Relaxed crystal structures

LaCu2Ga5 (Immm), relaxed in r2SCAN:
{"group": "Immm", "cell": {"a": 4.067, "b": 6.993, "c": 9.847}, "sites": [["La", "2a", 0, 0, 0], ["Cu", "4j", 0.5, 0, 0.2584], ["Ga", "2d", 0.5, 0, 0.5], ["Ga", "8l", 0, 0.1901, 0.3514]]}

BaPdCd2 (Cmcm), relaxed in r2SCAN:
{"group": "Cmcm", "cell": {"a": 4.497, "b": 11.451, "c": 8.263}, "sites": [["Ba", "4c", 0, 0.0542, 0.25], ["Pd", "4c", 0, 0.7779, 0.25], ["Cd", "8f", 0, 0.3359, 0.0574]]}

BaPd2Bi (Pmmn), relaxed in r2SCAN:
{"group": "Pmmn", "origin": 2, "cell": {"a": 4.886, "b": 7.354, "c": 6.04}, "sites": [["Ba", "2a", 0.25, 0.25, 0.139], ["Pd", "4e", 0.25, 0.0568, 0.6031], ["Bi", "2b", 0.25, 0.75, 0.3304]]}

BaPd2Bi (Pnma), relaxed in r2SCAN:
{"group": "Pnma", "cell": {"a": 8.097, "b": 7.206, "c": 7.092}, "sites": [["Ba", "4c", 0.0074, 0.25, 0.1659], ["Pd", "8d", 0.163, 0.0561, 0.5675], ["Bi", "4c", 0.3554, 0.25, 0.834]]}
